Relaxed structures from a DFT study of EtOH adsorbed on TiN(111), with a full layer of O in the places of the next N

They can include metastable forms and reference structures, such as a clean host or a free molecule. Learned potentials proposed many of the starting structures, and made any amorphous part.

A slab (C2H6N36O25Ti48), relaxed in r2SCAN+rVV10 with the first 48 atoms held:
117
Lattice="10.3475 0 0 -5.1737 8.9612 0 0 0 30" pbc="T T F"
O 1.725 0 5
O 6.898 0 5
O -0.862 1.494 5
O 4.311 1.494 5
O 1.725 2.987 5
O 6.898 2.987 5
O -0.862 4.481 5
O 4.311 4.481 5
O -3.449 5.974 5
O 1.725 5.974 5
O -0.862 7.468 5
O 4.311 7.468 5
Ti 3.449 0 5.95
Ti 8.623 0 5.95
Ti 0.862 1.494 5.95
Ti 6.036 1.494 5.95
Ti -1.725 2.987 5.95
Ti 3.449 2.987 5.95
Ti 0.862 4.481 5.95
Ti 6.036 4.481 5.95
Ti -1.725 5.974 5.95
Ti 3.449 5.974 5.95
Ti -4.311 7.468 5.95
Ti 0.862 7.468 5.95
N 0 0 7.17
N 5.174 0 7.17
N 2.587 1.494 7.17
N 7.761 1.494 7.17
N 0 2.987 7.17
N 5.174 2.987 7.17
N -2.587 4.481 7.17
N 2.587 4.481 7.17
N 0 5.974 7.17
N 5.174 5.974 7.17
N -2.587 7.468 7.17
N 2.587 7.468 7.17
Ti 1.725 0 8.389
Ti 6.898 0 8.389
Ti -0.862 1.494 8.389
Ti 4.311 1.494 8.389
Ti 1.725 2.987 8.389
Ti 6.898 2.987 8.389
Ti -0.862 4.481 8.389
Ti 4.311 4.481 8.389
Ti -3.449 5.974 8.389
Ti 1.725 5.974 8.389
Ti -0.862 7.468 8.389
Ti 4.311 7.468 8.389
N 3.451 0.001 9.607
N 8.618 0 9.595
N 0.866 1.494 9.615
N 6.033 1.492 9.615
N -1.723 2.989 9.609
N 3.45 2.984 9.615
N 0.864 4.478 9.595
N 6.04 4.487 9.592
N -1.724 5.981 9.616
N 3.449 5.977 9.609
N -4.306 7.471 9.615
N 0.86 7.471 9.616
Ti 10.321 0.002 10.802
Ti 2.608 1.465 10.848
Ti 7.769 1.479 10.819
Ti 0.013 3.002 10.826
Ti 5.191 3.016 10.799
Ti 2.57 4.481 10.817
Ti 7.745 4.489 10.819
Ti 0.015 5.954 10.807
Ti 5.188 5.965 10.817
Ti 2.592 7.486 10.828
Ti 5.139 0.004 10.851
Ti -2.566 7.504 10.858
N 6.912 0.002 12.048
N 1.72 3.001 12.044
N 6.898 3.003 12.047
N 4.326 4.487 12.045
N 6.893 5.964 12.047
N 4.301 7.476 12.049
N 1.745 0.001 12.082
N 4.308 1.484 12.075
N 9.477 1.486 12.051
N -0.85 4.477 12.051
N 1.722 5.965 12.054
N -0.873 7.49 12.092
Ti 0.845 1.493 13.216
Ti 6.048 1.523 13.22
Ti 3.47 3.008 13.213
Ti -1.706 5.958 13.223
Ti 0.874 7.455 13.231
Ti 6.011 7.475 13.214
Ti -1.71 2.995 13.286
Ti 3.448 5.986 13.286
Ti 8.628 0.016 13.36
Ti 0.874 4.491 13.36
Ti 6.042 4.491 13.364
Ti -1.723 8.949 13.918
O 7.771 1.494 14.227
O 0.004 2.997 14.23
O 5.176 2.995 14.229
O 2.584 4.483 14.228
O 7.75 4.467 14.23
O 0.001 5.968 14.229
O 5.168 5.959 14.229
O 2.601 7.473 14.229
O 5.173 8.96 14.232
O 5.247 0.018 14.272
O 2.562 1.558 14.258
O -2.64 7.391 14.276
O -1.757 8.845 16.098
H 4.284 1.704 16.349
H -2.537 8.365 16.401
H 1.814 2.048 16.589
C 3.68 1.028 16.953
C 2.406 1.681 17.427
H 4.29 0.67 17.785
H 1.8 0.984 18.013
H 2.649 2.528 18.072

A slab (C2H6N36O25Ti48), relaxed in r2SCAN+rVV10 with the first 48 atoms held:
117
Lattice="10.3475 0 0 -5.1737 8.9612 0 0 0 30" pbc="T T F"
O 1.725 0 5
O 6.898 0 5
O -0.862 1.494 5
O 4.311 1.494 5
O 1.725 2.987 5
O 6.898 2.987 5
O -0.862 4.481 5
O 4.311 4.481 5
O -3.449 5.974 5
O 1.725 5.974 5
O -0.862 7.468 5
O 4.311 7.468 5
Ti 3.449 0 5.95
Ti 8.623 0 5.95
Ti 0.862 1.494 5.95
Ti 6.036 1.494 5.95
Ti -1.725 2.987 5.95
Ti 3.449 2.987 5.95
Ti 0.862 4.481 5.95
Ti 6.036 4.481 5.95
Ti -1.725 5.974 5.95
Ti 3.449 5.974 5.95
Ti -4.311 7.468 5.95
Ti 0.862 7.468 5.95
N 0 0 7.17
N 5.174 0 7.17
N 2.587 1.494 7.17
N 7.761 1.494 7.17
N 0 2.987 7.17
N 5.174 2.987 7.17
N -2.587 4.481 7.17
N 2.587 4.481 7.17
N 0 5.974 7.17
N 5.174 5.974 7.17
N -2.587 7.468 7.17
N 2.587 7.468 7.17
Ti 1.725 0 8.389
Ti 6.898 0 8.389
Ti -0.862 1.494 8.389
Ti 4.311 1.494 8.389
Ti 1.725 2.987 8.389
Ti 6.898 2.987 8.389
Ti -0.862 4.481 8.389
Ti 4.311 4.481 8.389
Ti -3.449 5.974 8.389
Ti 1.725 5.974 8.389
Ti -0.862 7.468 8.389
Ti 4.311 7.468 8.389
N 3.446 -0.001 9.615
N 8.627 0.001 9.615
N 0.864 1.49 9.615
N 6.037 1.496 9.608
N -1.722 2.985 9.595
N 3.453 2.993 9.593
N 0.863 4.482 9.609
N 6.037 4.487 9.616
N -1.727 5.978 9.616
N 3.454 5.977 9.615
N -4.31 7.469 9.607
N 0.857 7.468 9.594
Ti 2.603 1.521 10.802
Ti 7.773 1.509 10.825
Ti -0.017 2.987 10.82
Ti 5.158 2.995 10.82
Ti -2.572 4.461 10.807
Ti 2.601 4.47 10.818
Ti 0.007 5.992 10.824
Ti -2.62 7.472 10.85
Ti 2.56 7.471 10.8
Ti -5.154 8.933 10.848
Ti 0.009 8.947 10.816
Ti 5.194 6.01 10.856
N -0.867 1.506 12.046
N 4.311 1.51 12.046
N 1.739 2.992 12.048
N 4.307 4.471 12.049
N 1.715 5.983 12.047
N -0.847 7.469 12.045
N 1.716 8.955 12.05
N 6.91 2.986 12.052
N -0.863 4.47 12.052
N -3.46 5.998 12.093
N 4.329 7.47 12.078
N -3.457 8.946 12.082
Ti 3.466 0.032 13.216
Ti 8.606 0.001 13.218
Ti 0.883 1.515 13.221
Ti 6.054 4.468 13.228
Ti -1.708 5.957 13.227
Ti 3.427 5.983 13.215
Ti 6.049 1.502 13.283
Ti 0.862 4.491 13.283
Ti -1.715 2.995 13.361
Ti 3.454 3 13.366
Ti 0.867 7.482 13.359
Ti -4.299 7.459 13.888
O 5.185 0 14.227
O 2.591 1.498 14.23
O 7.762 1.504 14.229
O -0.004 2.991 14.228
O 5.163 2.976 14.231
O -2.584 4.476 14.228
O 2.582 4.468 14.23
O 0.016 5.981 14.229
O 2.583 7.466 14.23
O -0.032 0.055 14.262
O 5.124 5.916 14.265
O -2.497 7.482 14.269
O -4.212 7.409 16.082
H -3.498 7.993 16.37
H 4.208 6.956 16.486
H 4.602 8.668 16.703
C 4.95 7.647 16.882
C 5.241 7.386 18.339
H 5.582 6.361 18.488
H -4.344 8.069 18.72
H 4.335 7.54 18.926

A slab (C2H6N36O25Ti48), relaxed in r2SCAN+rVV10 with the first 48 atoms held:
117
Lattice="10.3475 0 0 -5.1737 8.9612 0 0 0 30" pbc="T T F"
O 1.725 0 5
O 6.898 0 5
O -0.862 1.494 5
O 4.311 1.494 5
O 1.725 2.987 5
O 6.898 2.987 5
O -0.862 4.481 5
O 4.311 4.481 5
O -3.449 5.974 5
O 1.725 5.974 5
O -0.862 7.468 5
O 4.311 7.468 5
Ti 3.449 0 5.95
Ti 8.623 0 5.95
Ti 0.862 1.494 5.95
Ti 6.036 1.494 5.95
Ti -1.725 2.987 5.95
Ti 3.449 2.987 5.95
Ti 0.862 4.481 5.95
Ti 6.036 4.481 5.95
Ti -1.725 5.974 5.95
Ti 3.449 5.974 5.95
Ti -4.311 7.468 5.95
Ti 0.862 7.468 5.95
N 0 0 7.17
N 5.174 0 7.17
N 2.587 1.494 7.17
N 7.761 1.494 7.17
N 0 2.987 7.17
N 5.174 2.987 7.17
N -2.587 4.481 7.17
N 2.587 4.481 7.17
N 0 5.974 7.17
N 5.174 5.974 7.17
N -2.587 7.468 7.17
N 2.587 7.468 7.17
Ti 1.725 0 8.389
Ti 6.898 0 8.389
Ti -0.862 1.494 8.389
Ti 4.311 1.494 8.389
Ti 1.725 2.987 8.389
Ti 6.898 2.987 8.389
Ti -0.862 4.481 8.389
Ti 4.311 4.481 8.389
Ti -3.449 5.974 8.389
Ti 1.725 5.974 8.389
Ti -0.862 7.468 8.389
Ti 4.311 7.468 8.389
N 8.622 0.002 9.61
N 0.866 1.489 9.593
N 6.039 1.5 9.594
N -1.725 2.994 9.615
N 3.451 2.99 9.61
N 0.861 4.485 9.615
N 6.042 4.485 9.615
N -1.723 5.976 9.607
N 3.444 5.975 9.594
N -4.307 7.468 9.614
N 0.858 7.467 9.617
N -1.723 8.957 9.616
Ti 0.012 0.015 10.822
Ti 5.19 0.029 10.804
Ti 2.571 1.492 10.815
Ti 7.745 1.505 10.819
Ti 0.017 2.964 10.799
Ti 5.191 2.98 10.821
Ti 2.592 4.501 10.826
Ti 5.146 5.978 10.803
Ti 2.592 7.452 10.823
Ti -2.565 4.519 10.86
Ti -0.037 5.978 10.854
Ti -2.566 7.438 10.852
N 1.72 0.015 12.042
N -0.85 1.489 12.046
N 4.326 1.502 12.047
N 1.725 2.976 12.048
N 6.894 2.978 12.048
N 1.737 5.977 12.05
N 4.3 7.462 12.05
N 6.894 0.014 12.05
N -0.866 4.493 12.076
N 4.304 4.492 12.051
N -3.43 5.977 12.083
N -0.87 7.455 12.085
Ti 3.47 0.026 13.217
Ti -1.705 2.978 13.21
Ti 0.873 4.469 13.216
Ti 6.02 4.493 13.217
Ti 0.869 7.492 13.229
Ti 6.013 7.471 13.21
Ti 8.632 0.007 13.287
Ti 3.453 3.001 13.287
Ti 0.872 1.503 13.357
Ti 6.045 1.504 13.37
Ti 3.456 5.985 13.363
Ti -1.726 5.985 13.973
O -0.002 0.016 14.226
O 5.176 0.011 14.227
O 2.58 1.504 14.225
O 7.753 1.485 14.229
O 0.004 2.978 14.224
O 5.172 2.975 14.23
O 2.599 4.484 14.228
O 5.174 5.977 14.235
O 2.597 7.467 14.228
O 7.736 4.414 14.284
O 0.069 5.964 14.289
O -2.638 7.558 14.277
O -1.863 6.144 16.152
H -0.31 3.931 16.323
H -2.585 6.771 16.277
H 7.614 4.354 16.746
C -1.975 5.052 17.108
C -0.632 4.391 17.256
H 0.123 5.112 17.571
H -0.701 3.604 18.009
H -2.31 5.494 18.049

A slab (C2H6N36O25Ti48), relaxed in r2SCAN+rVV10 with the first 48 atoms held:
117
Lattice="10.3475 0 0 -5.1737 8.9612 0 0 0 30" pbc="T T F"
O 1.725 0 5
O 6.898 0 5
O -0.862 1.494 5
O 4.311 1.494 5
O 1.725 2.987 5
O 6.898 2.987 5
O -0.862 4.481 5
O 4.311 4.481 5
O -3.449 5.974 5
O 1.725 5.974 5
O -0.862 7.468 5
O 4.311 7.468 5
Ti 3.449 0 5.95
Ti 8.623 0 5.95
Ti 0.862 1.494 5.95
Ti 6.036 1.494 5.95
Ti -1.725 2.987 5.95
Ti 3.449 2.987 5.95
Ti 0.862 4.481 5.95
Ti 6.036 4.481 5.95
Ti -1.725 5.974 5.95
Ti 3.449 5.974 5.95
Ti -4.311 7.468 5.95
Ti 0.862 7.468 5.95
N 0 0 7.17
N 5.174 0 7.17
N 2.587 1.494 7.17
N 7.761 1.494 7.17
N 0 2.987 7.17
N 5.174 2.987 7.17
N -2.587 4.481 7.17
N 2.587 4.481 7.17
N 0 5.974 7.17
N 5.174 5.974 7.17
N -2.587 7.468 7.17
N 2.587 7.468 7.17
Ti 1.725 0 8.389
Ti 6.898 0 8.389
Ti -0.862 1.494 8.389
Ti 4.311 1.494 8.389
Ti 1.725 2.987 8.389
Ti 6.898 2.987 8.389
Ti -0.862 4.481 8.389
Ti 4.311 4.481 8.389
Ti -3.449 5.974 8.389
Ti 1.725 5.974 8.389
Ti -0.862 7.468 8.389
Ti 4.311 7.468 8.389
N 3.445 0 9.615
N 8.627 0 9.616
N 0.864 1.49 9.615
N 6.037 1.495 9.609
N -1.722 2.982 9.593
N 3.452 2.994 9.593
N 0.865 4.483 9.609
N 6.036 4.487 9.615
N -1.726 5.978 9.614
N 3.455 5.978 9.616
N -4.311 7.47 9.607
N 0.859 7.469 9.595
Ti 2.602 1.522 10.802
Ti 7.773 1.508 10.825
Ti -0.017 2.987 10.817
Ti 5.157 2.995 10.819
Ti -2.571 4.458 10.799
Ti 2.603 4.472 10.822
Ti 0.007 5.993 10.824
Ti -2.622 7.471 10.848
Ti 2.561 7.471 10.807
Ti 0.008 8.947 10.819
Ti 5.195 6.011 10.858
Ti -5.153 8.933 10.852
N -0.869 1.507 12.045
N 4.308 1.508 12.048
N 1.739 2.995 12.047
N 6.911 2.983 12.048
N -0.863 4.469 12.048
N 4.306 4.472 12.05
N -0.848 7.47 12.044
N -3.455 5.987 12.074
N 1.718 5.984 12.052
N 4.336 7.471 12.092
N -3.459 8.948 12.082
N 1.715 8.956 12.052
Ti 3.456 0.028 13.217
Ti 8.6 0.006 13.225
Ti 0.882 1.524 13.217
Ti 6.054 4.468 13.216
Ti -1.716 5.959 13.212
Ti 3.432 5.984 13.228
Ti 6.045 1.498 13.285
Ti 0.864 4.496 13.285
Ti -1.716 2.998 13.358
Ti 3.457 2.998 13.368
Ti 0.866 7.48 13.361
Ti 6.024 7.48 13.921
O 2.588 1.498 14.23
O 7.757 1.511 14.229
O -0.006 2.998 14.227
O 5.165 2.976 14.229
O -2.585 4.478 14.231
O 2.582 4.466 14.231
O 0.007 5.981 14.229
O 2.581 7.469 14.23
O 0.003 8.958 14.23
O -0.039 0.089 14.277
O 5.152 5.905 14.271
O -2.52 7.462 14.259
O 5.949 7.548 16.098
H -3.302 5.852 16.336
H -4.4 8.46 16.413
H -1.714 7.768 16.603
C -3.565 6.715 16.948
C -2.343 7.454 17.435
H 6.155 6.372 17.774
H -2.624 8.332 18.022
H -1.755 6.8 18.082

A slab (C2H6N36O25Ti48), relaxed in r2SCAN+rVV10 with the first 48 atoms held:
117
Lattice="10.3475 0 0 -5.1737 8.9612 0 0 0 30" pbc="T T F"
O 1.725 0 5
O 6.898 0 5
O -0.862 1.494 5
O 4.311 1.494 5
O 1.725 2.987 5
O 6.898 2.987 5
O -0.862 4.481 5
O 4.311 4.481 5
O -3.449 5.974 5
O 1.725 5.974 5
O -0.862 7.468 5
O 4.311 7.468 5
Ti 3.449 0 5.95
Ti 8.623 0 5.95
Ti 0.862 1.494 5.95
Ti 6.036 1.494 5.95
Ti -1.725 2.987 5.95
Ti 3.449 2.987 5.95
Ti 0.862 4.481 5.95
Ti 6.036 4.481 5.95
Ti -1.725 5.974 5.95
Ti 3.449 5.974 5.95
Ti -4.311 7.468 5.95
Ti 0.862 7.468 5.95
N 0 0 7.17
N 5.174 0 7.17
N 2.587 1.494 7.17
N 7.761 1.494 7.17
N 0 2.987 7.17
N 5.174 2.987 7.17
N -2.587 4.481 7.17
N 2.587 4.481 7.17
N 0 5.974 7.17
N 5.174 5.974 7.17
N -2.587 7.468 7.17
N 2.587 7.468 7.17
Ti 1.725 0 8.389
Ti 6.898 0 8.389
Ti -0.862 1.494 8.389
Ti 4.311 1.494 8.389
Ti 1.725 2.987 8.389
Ti 6.898 2.987 8.389
Ti -0.862 4.481 8.389
Ti 4.311 4.481 8.389
Ti -3.449 5.974 8.389
Ti 1.725 5.974 8.389
Ti -0.862 7.468 8.389
Ti 4.311 7.468 8.389
N 3.451 0.002 9.609
N 8.624 0.001 9.609
N 0.863 1.495 9.608
N 6.036 1.496 9.608
N -1.724 2.989 9.609
N 3.45 2.989 9.611
N 0.863 4.481 9.61
N 6.036 4.483 9.61
N -1.724 5.976 9.608
N 3.45 5.976 9.609
N -4.31 7.469 9.609
N 0.863 7.469 9.609
Ti 0.002 0.004 10.819
Ti 5.177 0.004 10.821
Ti 2.586 1.496 10.818
Ti 7.76 1.496 10.819
Ti 0.001 2.987 10.819
Ti 5.175 2.989 10.819
Ti -2.584 4.484 10.817
Ti 2.588 4.486 10.821
Ti -0.001 5.977 10.818
Ti 5.172 5.979 10.821
Ti -2.583 7.469 10.819
Ti 2.589 7.469 10.821
N 1.726 0.004 12.058
N 6.898 0.005 12.056
N -0.859 1.498 12.056
N 4.312 1.497 12.059
N 1.726 2.989 12.059
N 6.899 2.989 12.059
N -0.861 4.484 12.058
N 4.312 4.483 12.062
N -3.446 5.975 12.057
N 1.728 5.976 12.06
N -0.864 7.469 12.058
N 4.312 7.466 12.059
Ti 3.457 0.011 13.301
Ti 8.63 0.013 13.278
Ti 0.868 1.505 13.31
Ti 6.046 1.501 13.31
Ti -1.719 2.997 13.302
Ti 3.458 2.999 13.306
Ti 0.867 4.495 13.303
Ti 6.044 4.491 13.303
Ti -1.718 5.988 13.309
Ti 3.46 5.983 13.32
Ti -4.306 7.484 13.297
Ti 0.866 7.48 13.286
O 0.002 0.004 14.226
O 5.174 0.004 14.228
O 2.586 1.495 14.227
O 7.76 1.496 14.229
O 0 2.988 14.227
O 5.176 2.986 14.226
O -2.585 4.483 14.227
O 2.583 4.48 14.224
O 0 5.975 14.227
O 5.181 5.976 14.221
O -2.587 7.469 14.228
O 2.583 7.473 14.236
H 2.897 6.928 16.2
H 5.252 7.347 16.457
H 8.724 0.234 16.633
O 3.411 6.475 16.877
C 4.481 7.341 17.241
C 4.013 8.754 17.522
H 10.026 0.431 17.805
H 4.93 6.898 18.132
H 3.278 8.765 18.329

A slab (C2H6N36O25Ti48), relaxed in rev-vdW-DF2 with the first 48 atoms held:
117
Lattice="10.362 0 0 -5.181 8.9737 0 0 0 30.042" pbc="T T F"
O 1.727 0 5.007
O 6.908 0 5.007
O -0.863 1.496 5.007
O 4.317 1.496 5.007
O 1.727 2.991 5.007
O 6.908 2.991 5.007
O -0.863 4.487 5.007
O 4.317 4.487 5.007
O -3.454 5.982 5.007
O 1.727 5.982 5.007
O -0.863 7.479 5.007
O 4.317 7.479 5.007
Ti 3.454 0 5.958
Ti 8.635 0 5.958
Ti 0.863 1.496 5.958
Ti 6.045 1.496 5.958
Ti -1.727 2.991 5.958
Ti 3.454 2.991 5.958
Ti 0.863 4.487 5.958
Ti 6.045 4.487 5.958
Ti -1.727 5.982 5.958
Ti 3.454 5.982 5.958
Ti -4.317 7.479 5.958
Ti 0.863 7.479 5.958
N 0 0 7.18
N 5.181 0 7.18
N 2.591 1.496 7.18
N 7.772 1.496 7.18
N 0 2.991 7.18
N 5.181 2.991 7.18
N -2.591 4.487 7.18
N 2.591 4.487 7.18
N 0 5.982 7.18
N 5.181 5.982 7.18
N -2.591 7.479 7.18
N 2.591 7.479 7.18
Ti 1.727 0 8.401
Ti 6.908 0 8.401
Ti -0.863 1.496 8.401
Ti 4.317 1.496 8.401
Ti 1.727 2.991 8.401
Ti 6.908 2.991 8.401
Ti -0.863 4.487 8.401
Ti 4.317 4.487 8.401
Ti -3.454 5.982 8.401
Ti 1.727 5.982 8.401
Ti -0.863 7.479 8.401
Ti 4.317 7.479 8.401
N 3.456 0.001 9.621
N 8.63 0.001 9.609
N 0.867 1.496 9.627
N 6.041 1.494 9.628
N -1.726 2.993 9.621
N 3.455 2.988 9.627
N 0.866 4.485 9.609
N 6.049 4.493 9.607
N -1.726 5.989 9.628
N 3.455 5.985 9.621
N -4.312 7.482 9.627
N 0.861 7.482 9.629
Ti 10.339 0.002 10.818
Ti 7.779 1.484 10.834
Ti 0.011 3.005 10.839
Ti 5.197 3.017 10.815
Ti 2.577 4.487 10.833
Ti 7.759 4.495 10.834
Ti 0.013 5.965 10.822
Ti 5.194 5.975 10.832
Ti 2.596 7.495 10.841
Ti 5.15 0.004 10.864
Ti 2.609 1.47 10.861
Ti -2.571 7.511 10.87
N 1.752 0.001 12.099
N 6.921 0.002 12.063
N 4.311 1.482 12.092
N 9.49 1.489 12.065
N 1.722 3.004 12.058
N 6.907 3.007 12.061
N -0.852 4.483 12.065
N 4.331 4.494 12.06
N 1.725 5.974 12.067
N 6.903 5.973 12.061
N -0.876 7.503 12.108
N 4.307 7.487 12.063
Ti 0.845 1.495 13.234
Ti 6.056 1.526 13.238
Ti 3.475 3.013 13.231
Ti -1.708 5.965 13.241
Ti 0.875 7.463 13.249
Ti 6.018 7.485 13.232
Ti -1.715 2.998 13.304
Ti 3.453 5.992 13.304
Ti 8.639 0.013 13.373
Ti 0.873 4.495 13.371
Ti 6.051 4.498 13.375
Ti -1.726 8.963 13.94
O 5.257 0.017 14.298
O 7.781 1.496 14.253
O 2.564 1.563 14.286
O 0.003 3 14.256
O 5.183 2.997 14.255
O 2.587 4.489 14.254
O 7.761 4.474 14.256
O 0.001 5.977 14.255
O 5.175 5.969 14.256
O -2.645 7.398 14.303
O 2.603 7.483 14.255
O -5.181 8.973 14.257
O -1.762 8.85 16.145
H 4.242 1.722 16.448
H -2.533 8.327 16.434
H 1.747 2.018 16.631
C 3.631 1.017 17.028
C 2.328 1.64 17.482
H 4.232 0.658 17.878
H 1.715 0.914 18.04
H 2.541 2.481 18.157

A slab (C2H6N36O25Ti48), relaxed in vdW-DF2 with the first 48 atoms held:
117
Lattice="10.6041 0 0 -5.3021 9.1834 0 0 0 30.744" pbc="T T F"
O 1.768 0 5.124
O 7.069 0 5.124
O -0.883 1.531 5.124
O 4.418 1.531 5.124
O 1.768 3.061 5.124
O 7.069 3.061 5.124
O -0.883 4.592 5.124
O 4.418 4.592 5.124
O -3.535 6.122 5.124
O 1.768 6.122 5.124
O -0.883 7.653 5.124
O 4.418 7.653 5.124
Ti 3.534 0 6.098
Ti 8.837 0 6.098
Ti 0.883 1.531 6.098
Ti 6.186 1.531 6.098
Ti -1.768 3.061 6.098
Ti 3.534 3.061 6.098
Ti 0.883 4.592 6.098
Ti 6.186 4.592 6.098
Ti -1.768 6.122 6.098
Ti 3.534 6.122 6.098
Ti -4.418 7.653 6.098
Ti 0.883 7.653 6.098
N 0 0 7.348
N 5.302 0 7.348
N 2.651 1.531 7.348
N 7.953 1.531 7.348
N 0 3.061 7.348
N 5.302 3.061 7.348
N -2.651 4.592 7.348
N 2.651 4.592 7.348
N 0 6.122 7.348
N 5.302 6.122 7.348
N -2.651 7.653 7.348
N 2.651 7.653 7.348
Ti 1.768 0 8.597
Ti 7.069 0 8.597
Ti -0.883 1.531 8.597
Ti 4.418 1.531 8.597
Ti 1.768 3.061 8.597
Ti 7.069 3.061 8.597
Ti -0.883 4.592 8.597
Ti 4.418 4.592 8.597
Ti -3.535 6.122 8.597
Ti 1.768 6.122 8.597
Ti -0.883 7.653 8.597
Ti 4.418 7.653 8.597
N 8.824 0.001 9.826
N 0.89 4.583 9.826
N 6.194 4.605 9.825
N -1.767 9.182 9.838
N 0.887 1.531 9.851
N 6.184 1.528 9.852
N -1.766 3.063 9.857
N 3.534 3.058 9.851
N -1.767 6.126 9.854
N 3.535 6.125 9.857
N -4.415 7.654 9.853
N 0.883 7.656 9.852
Ti 2.687 1.472 11.146
Ti 7.948 1.5 11.094
Ti 0.031 3.075 11.098
Ti 5.333 3.112 11.056
Ti 2.628 4.572 11.091
Ti 7.929 4.615 11.099
Ti 0.026 6.075 11.063
Ti 5.335 6.111 11.098
Ti 2.647 7.686 11.103
Ti 5.248 9.181 11.059
Ti 5.234 0.003 11.151
Ti -2.615 7.715 11.159
N 1.71 0.001 12.303
N 4.45 1.582 12.299
N 1.764 3.069 12.347
N 7.065 3.076 12.35
N 4.435 4.596 12.348
N -0.854 7.606 12.31
N 7.077 0.001 12.353
N 9.71 1.52 12.354
N -0.871 4.592 12.354
N 1.763 6.109 12.356
N 7.068 6.12 12.358
N 4.412 7.664 12.353
Ti 0.908 1.502 13.508
Ti 6.15 1.537 13.51
Ti 3.559 3.034 13.499
Ti -1.747 6.162 13.525
Ti -4.397 7.689 13.521
Ti 0.845 7.664 13.521
Ti -1.753 3.072 13.616
Ti 3.535 6.136 13.615
Ti 8.847 0.014 13.792
Ti 0.89 4.612 13.784
Ti 6.186 4.592 13.789
O 10.598 0.003 14.591
O 7.967 1.525 14.573
O 0.008 3.081 14.571
O 5.303 3.068 14.596
O 2.638 4.593 14.576
O 7.935 4.578 14.577
O 0.006 6.115 14.59
O 5.299 6.099 14.577
O 2.67 7.665 14.571
O 5.306 0.006 14.718
O 2.653 1.531 14.686
O -2.653 7.656 14.745
Ti 3.538 0.008 15.201
H 4.805 2.01 16.93
H 2.437 2.871 16.904
O 3.584 0.368 17.276
C 4.098 1.736 17.712
H 2.823 0.116 17.826
C 2.966 2.738 17.847
H 3.391 3.703 18.133
H 4.633 1.555 18.644
H 2.258 2.438 18.625

A slab (N36O24Ti48), relaxed in vdW-DF2 with the first 48 atoms held:
108
Lattice="10.6041 0 0 -5.3021 9.1834 0 0 0 30.744" pbc="T T F"
O 1.768 0 5.124
O 7.069 0 5.124
O -0.883 1.531 5.124
O 4.418 1.531 5.124
O 1.768 3.061 5.124
O 7.069 3.061 5.124
O -0.883 4.592 5.124
O 4.418 4.592 5.124
O -3.535 6.122 5.124
O 1.768 6.122 5.124
O -0.883 7.653 5.124
O 4.418 7.653 5.124
Ti 3.534 0 6.098
Ti 8.837 0 6.098
Ti 0.883 1.531 6.098
Ti 6.186 1.531 6.098
Ti -1.768 3.061 6.098
Ti 3.534 3.061 6.098
Ti 0.883 4.592 6.098
Ti 6.186 4.592 6.098
Ti -1.768 6.122 6.098
Ti 3.534 6.122 6.098
Ti -4.418 7.653 6.098
Ti 0.883 7.653 6.098
N 0 0 7.348
N 5.302 0 7.348
N 2.651 1.531 7.348
N 7.953 1.531 7.348
N 0 3.061 7.348
N 5.302 3.061 7.348
N -2.651 4.592 7.348
N 2.651 4.592 7.348
N 0 6.122 7.348
N 5.302 6.122 7.348
N -2.651 7.653 7.348
N 2.651 7.653 7.348
Ti 1.768 0 8.597
Ti 7.069 0 8.597
Ti -0.883 1.531 8.597
Ti 4.418 1.531 8.597
Ti 1.768 3.061 8.597
Ti 7.069 3.061 8.597
Ti -0.883 4.592 8.597
Ti 4.418 4.592 8.597
Ti -3.535 6.122 8.597
Ti 1.768 6.122 8.597
Ti -0.883 7.653 8.597
Ti 4.418 7.653 8.597
N 3.535 0.001 9.836
N 8.825 0.001 9.827
N 0.891 4.582 9.827
N 6.193 4.604 9.826
N 0.888 1.531 9.85
N 6.182 1.528 9.851
N -1.766 3.062 9.857
N 3.534 3.057 9.852
N -1.767 6.127 9.851
N 3.535 6.124 9.857
N -4.414 7.656 9.851
N 0.881 7.657 9.85
Ti 10.549 0 11.058
Ti 7.944 1.502 11.09
Ti 0.032 3.072 11.096
Ti 5.333 3.114 11.059
Ti 2.631 4.57 11.09
Ti 7.932 4.618 11.092
Ti 0.028 6.075 11.058
Ti 5.335 6.117 11.091
Ti 2.644 7.686 11.097
Ti 5.235 0.003 11.15
Ti 2.687 1.474 11.15
Ti -2.615 7.716 11.154
N 1.716 0.003 12.307
N 4.446 1.578 12.307
N 1.766 3.067 12.35
N 7.064 3.075 12.347
N -0.87 4.592 12.349
N 4.432 4.595 12.347
N -0.855 7.61 12.307
N 4.412 7.665 12.349
N 7.076 0.002 12.35
N 9.713 1.521 12.352
N 1.763 6.111 12.352
N 7.068 6.12 12.351
Ti 0.924 1.503 13.528
Ti 6.142 1.523 13.526
Ti 3.55 3.019 13.526
Ti -1.753 6.174 13.527
Ti -4.381 7.691 13.527
Ti 0.84 7.674 13.528
Ti -1.757 3.071 13.618
Ti 3.537 6.137 13.617
Ti 8.853 0.014 13.792
Ti 0.887 4.614 13.791
Ti 6.183 4.588 13.794
O 10.595 0.001 14.579
O 7.971 1.528 14.558
O -0.002 3.083 14.556
O 5.309 3.074 14.577
O 2.639 4.606 14.557
O 7.938 4.579 14.559
O 0.005 6.115 14.58
O 5.298 6.103 14.559
O 2.671 7.662 14.557
O 5.338 0.002 14.73
O 2.635 1.563 14.729
O -2.666 7.628 14.729
Ti 3.537 0.004 15.147
